Relaxed surfaces of K4HgGa12P6Sb4 (I-43m)

Miller indices refer to the conventional cell with roughly a = 10.9 Å. A slab's termination, or an adsorbate's site, needn't be the most stable one. Unless it was free, the lattice is the bulk crystal's, which may come from another functional.

A (110) slab (24 Ga, 2 Hg, 8 K, 12 P and 8 Sb atoms), relaxed in r2SCAN with the first 22 atoms held:
54
Lattice="9.4285 0 0 -3.1428 8.8892 0 0 0 29.6721" pbc="T T F"
Sb 0.938 1.327 11.895
Ga 6.001 1.311 11.923
Ga -0.764 6.095 11.923
P 4.714 3.333 12.269
P 1.571 5.556 12.269
Ga 2.379 3.364 12.909
Hg 0 0 14.194
K 3.34 0 14.194
Sb 6.613 0 14.194
K -1.113 3.149 14.194
Ga 4.956 4.784 14.194
Sb -2.204 6.235 14.194
Ga 2.858 6.267 14.194
Ga 2.379 3.364 15.478
P 4.714 3.333 16.118
P 1.571 5.556 16.118
Sb 0.938 1.327 16.492
Ga 6.001 1.311 16.465
Ga -0.764 6.095 16.465
K 5.172 7.315 16.921
Ga 8.099 2.053 17.749
Ga -0.764 8.32 17.749
P 7.987 1.196 8.369
K 1.717 2.428 8.448
P -1.534 7.929 8.369
Sb 4.047 5.724 8.496
Ga 5.578 7.888 8.522
Ga 5.796 1.581 9.124
Ga -0.441 5.991 9.124
Ga 5.41 3.95 9.992
Ga 1.921 6.417 9.992
P 7.757 4.416 10.401
P 1.578 8.786 10.401
Ga 8.129 2.046 10.632
Ga -0.78 8.346 10.632
K 4.961 7.016 11.638
P 4.707 0.019 18.055
P -1.552 4.444 18.055
Ga 5.53 3.91 18.366
Ga 1.843 6.517 18.366
K 2.251 3.184 18.771
Ga 5.434 1.687 19.684
Ga -0.221 5.685 19.684
Sb 4.151 5.87 19.704
P 7.767 1.073 19.896
P -1.577 7.681 19.896
Ga 5.619 7.947 21.069
Ga 1.98 0.646 21.229
Ga -0.051 2.082 21.229
Hg 2.946 4.166 21.699
K 6.398 4.509 21.856
K 2.118 7.535 21.856
Sb 4.186 1.728 22.121
Sb 0.234 4.523 22.121

A (211) slab (36 Ga, 3 Hg, 12 K, 18 P and 12 Sb atoms), relaxed in r2SCAN with the first 27 atoms held:
81
Lattice="9.4285 0 0 0 15.3966 0 0 0 28.0767" pbc="T T F"
K 2.029 2.727 12.225
K 2.029 12.669 12.225
K 8.315 7.698 12.504
P 4.714 5.774 12.688
Ga 2.379 6.414 12.719
Ga 2.379 8.983 12.719
P 4.714 9.623 12.688
Ga 5.522 3.556 13.23
Ga 5.522 11.841 13.23
Sb 0.328 0 13.799
Hg 3.143 0 13.799
K 6.483 0 13.799
P 7.857 3.849 13.799
P 7.857 11.547 13.799
Ga 4.956 7.698 14.138
P 1.571 5.774 14.91
P 1.571 9.623 14.91
Sb 4.081 2.298 15.126
Ga 9.144 2.271 15.11
Sb 4.081 13.098 15.126
Ga 9.144 13.126 15.11
Ga 8.664 5.427 15.449
Ga 8.664 9.969 15.449
Ga 2.858 7.698 15.621
Sb 7.224 7.698 15.59
Ga 1.813 3.556 15.852
Ga 1.813 11.841 15.852
K 4.6 0 7.68
P 1.689 1.863 8.038
K 7.831 4.439 7.974
K 7.831 10.958 7.974
P 1.689 13.534 8.038
Ga 8.854 1.227 8.441
Ga 8.854 14.169 8.441
Sb 6.512 7.698 9.044
Ga 2.562 3.679 9.133
Ga 2.562 11.718 9.133
P 4.855 3.815 9.255
P 4.855 11.581 9.255
Hg 9.224 7.698 9.377
Ga 1.727 0 9.654
K 3.357 7.698 9.664
P 7.84 1.942 10.5
Sb 0.986 5.365 10.524
Sb 0.986 10.031 10.524
P 7.84 13.454 10.5
Ga 5.976 5.487 10.637
Ga 5.976 9.91 10.637
Ga 5.505 2.283 11.003
Ga 5.505 13.114 11.003
Sb 4.093 0 11.086
Ga 9.13 0 11.177
Ga 8.08 4.178 11.412
Ga 8.08 11.219 11.412
K 5.288 5.13 16.463
K 5.288 10.267 16.463
K 1.747 0 16.778
Ga 5.591 1.286 17.098
P 7.902 1.919 17.142
P 7.902 13.478 17.142
Ga 5.591 14.111 17.098
Ga 8.558 4.161 17.76
Ga 8.558 11.235 17.76
P 1.521 3.851 18.21
P 1.521 11.546 18.21
K 0.143 7.698 18.34
Sb 3.479 7.698 18.265
Ga 8.235 0 18.618
Hg 6.328 7.698 18.757
Ga 2.352 1.973 19.335
P 4.681 1.955 19.291
Ga 2.352 13.424 19.335
P 4.681 13.442 19.291
Ga 2.958 5.338 19.425
Ga 2.958 10.059 19.425
Ga 5.109 4.237 19.646
Ga 5.109 11.16 19.646
Ga 5.966 0 19.735
Sb 7.421 5.297 19.897
Sb 7.421 10.1 19.897
Sb 0.928 0 20.295

A (211) slab (36 Ga, 3 Hg, 12 K, 18 P and 12 Sb atoms), relaxed in r2SCAN with the first 27 atoms held:
81
Lattice="9.4285 0 0 0 15.3966 0 0 0 28.0767" pbc="T T F"
K 2.029 2.727 12.225
K 2.029 12.669 12.225
K 8.315 7.698 12.504
P 4.714 5.774 12.688
Ga 2.379 6.414 12.719
Ga 2.379 8.983 12.719
P 4.714 9.623 12.688
Ga 5.522 3.556 13.23
Ga 5.522 11.841 13.23
Sb 0.328 0 13.799
Hg 3.143 0 13.799
K 6.483 0 13.799
P 7.857 3.849 13.799
P 7.857 11.547 13.799
Ga 4.956 7.698 14.138
P 1.571 5.774 14.91
P 1.571 9.623 14.91
Sb 4.081 2.298 15.126
Ga 9.144 2.271 15.11
Sb 4.081 13.098 15.126
Ga 9.144 13.126 15.11
Ga 8.664 5.427 15.449
Ga 8.664 9.969 15.449
Ga 2.858 7.698 15.621
Sb 7.224 7.698 15.59
Ga 1.813 3.556 15.852
Ga 1.813 11.841 15.852
K 4.594 0 7.639
K 7.856 4.492 7.965
K 7.856 10.904 7.965
P 1.708 1.87 8.128
P 1.708 13.526 8.128
Ga 8.682 1.372 8.157
Ga 8.682 14.025 8.157
Sb 6.547 7.698 9.067
Ga 2.647 3.629 9.189
Ga 2.647 11.768 9.189
P 4.921 3.849 9.268
P 4.921 11.547 9.268
Hg 9.252 7.698 9.443
Ga 1.732 0 9.668
K 3.393 7.698 9.679
P 7.879 1.963 10.501
Sb 1.021 5.361 10.536
Sb 1.021 10.035 10.536
P 7.879 13.434 10.501
Ga 6.026 5.491 10.664
Ga 6.026 9.905 10.664
Ga 5.553 2.283 11
Ga 5.553 13.114 11
Sb 4.083 0 11.078
Ga 9.116 0 11.154
Ga 8.126 4.158 11.423
Ga 8.126 11.238 11.423
K 5.294 5.127 16.442
K 5.294 10.269 16.442
K 1.736 0 16.764
Ga 5.592 1.286 17.09
P 7.907 1.916 17.149
P 7.907 13.481 17.149
Ga 5.592 14.11 17.09
Ga 8.552 4.168 17.757
Ga 8.552 11.229 17.757
P 1.513 3.851 18.221
P 1.513 11.546 18.221
K 0.15 7.698 18.289
Sb 3.49 7.698 18.268
Ga 8.245 0 18.616
Hg 6.347 7.698 18.74
Ga 2.354 1.966 19.321
P 4.684 1.953 19.289
Ga 2.354 13.43 19.321
P 4.684 13.444 19.289
Ga 2.967 5.338 19.396
Ga 2.967 10.058 19.396
Ga 5.976 0 19.716
Ga 5.12 4.233 19.653
Ga 5.12 11.164 19.653
Sb 7.424 5.3 19.9
Sb 7.424 10.097 19.9
Sb 0.931 0 20.291

A (321) slab (48 Ga, 4 Hg, 16 K, 24 P and 16 Sb atoms), relaxed in r2SCAN with the first 48 atoms held:
108
Lattice="9.4285 0 0 -3.1428 23.5187 0 0 0 29.0776" pbc="T T F"
Ga 4.956 9.56 12.034
Ga 2.379 1.656 12.368
Ga 2.858 15.422 12.406
Sb 7.224 15.446 12.427
Ga -1.33 20.935 12.477
K 8.315 8.015 12.569
P 4.714 1.26 12.872
P 4.714 18.899 12.872
Ga 2.379 18.457 13.336
Ga 4.956 16.543 13.377
Hg 0 5.04 13.599
K 3.34 5.04 13.599
Sb 6.613 5.04 13.599
P 1.571 10.919 13.599
P 4.714 22.679 13.599
Ga 2.379 8.639 13.712
Ga -0.764 11.542 13.75
K 5.172 12.844 13.782
Sb 0.938 20.66 13.903
Ga 6.001 20.655 13.934
Ga -0.764 14.065 14.236
Ga 2.379 22.917 14.194
P 4.714 8.82 14.327
P 1.571 14.699 14.327
K -1.113 17.778 14.447
Sb 0.938 2.532 14.468
Ga 6.001 2.562 14.458
Ga 8.099 1.16 14.943
Sb 0.938 7.046 15.337
Ga 6.001 7.022 15.316
Ga 2.379 16.775 15.278
Ga 1.813 12.535 15.387
K -1.113 23.135 15.478
P 7.857 10.499 15.782
P 4.714 16.379 15.782
Ga 5.522 10.057 16.245
Ga 8.099 8.143 16.287
P 4.714 2.52 16.509
P -1.571 14.279 16.509
Hg 0 20.159 16.509
K 3.34 20.159 16.509
Sb 6.613 20.159 16.509
Ga 5.522 0.239 16.622
Ga 2.379 3.143 16.66
K 8.315 4.445 16.692
Ga -0.285 12.255 16.844
Sb 4.081 12.261 16.813
Ga 5.522 14.518 17.104
P 7.95 4.16 7.649
P 1.609 2.163 8.397
Ga 5.811 4.723 8.367
P 7.983 7.947 8.364
Ga 8.726 2.173 8.543
Ga 5.82 7.195 8.841
Sb 7.165 0.134 9.254
Ga 8.256 5.781 9.38
Ga 2.675 0.604 9.765
Ga -0.521 9.473 9.804
P 1.748 9.68 9.899
P 4.686 3.651 10.124
K 1.813 20.529 10.294
Ga 5.038 1.277 10.438
Ga 2.322 3.339 10.357
K 0.082 13.458 10.502
Sb 3.309 13.549 10.473
P -1.408 19.401 10.585
Hg 5.975 13.37 10.77
P 4.67 7.516 10.866
Sb 0.93 5.527 10.955
Ga 5.994 5.484 11.06
Ga 5.82 20.046 11.13
Ga 5.417 22.562 11.247
Ga 2.321 7.828 11.269
Sb 7.282 10.923 11.435
P 1.664 17.266 11.39
Ga -0.63 17.381 11.391
Ga 2.883 11.069 11.515
P -1.676 23.089 11.52
K 8.087 2.496 11.725
K 2.136 9.573 16.869
Ga 2.437 5.649 17.131
Ga 6.189 17.609 17.071
P 7.876 0.378 17.272
P 4.772 6.272 17.271
Ga -1.158 16.385 17.412
Sb 1.062 17.674 17.577
Ga 5.421 8.385 18.232
K 2.139 14.652 18.24
Ga 4.89 4.079 18.387
Sb 0.957 22.162 18.355
Ga 5.645 21.96 18.634
Ga -1.472 23.183 18.649
Ga 8.778 1.994 18.696
P 1.655 2.089 18.7
P 7.804 7.921 18.742
K 6.392 11.856 19.282
Hg 2.953 11.376 19.396
P 1.697 5.766 19.477
Ga -0.622 5.926 19.526
Ga 0.008 9.34 19.607
Sb 0.231 11.909 19.565
K -1.261 19.646 19.624
Sb 7.344 3.819 19.963
Ga 2.015 8.004 20.022
K 5.173 1.189 20.171
Ga 2.872 3.633 20.263
Sb 4.262 9.202 20.559
K 4.914 5.936 21.228
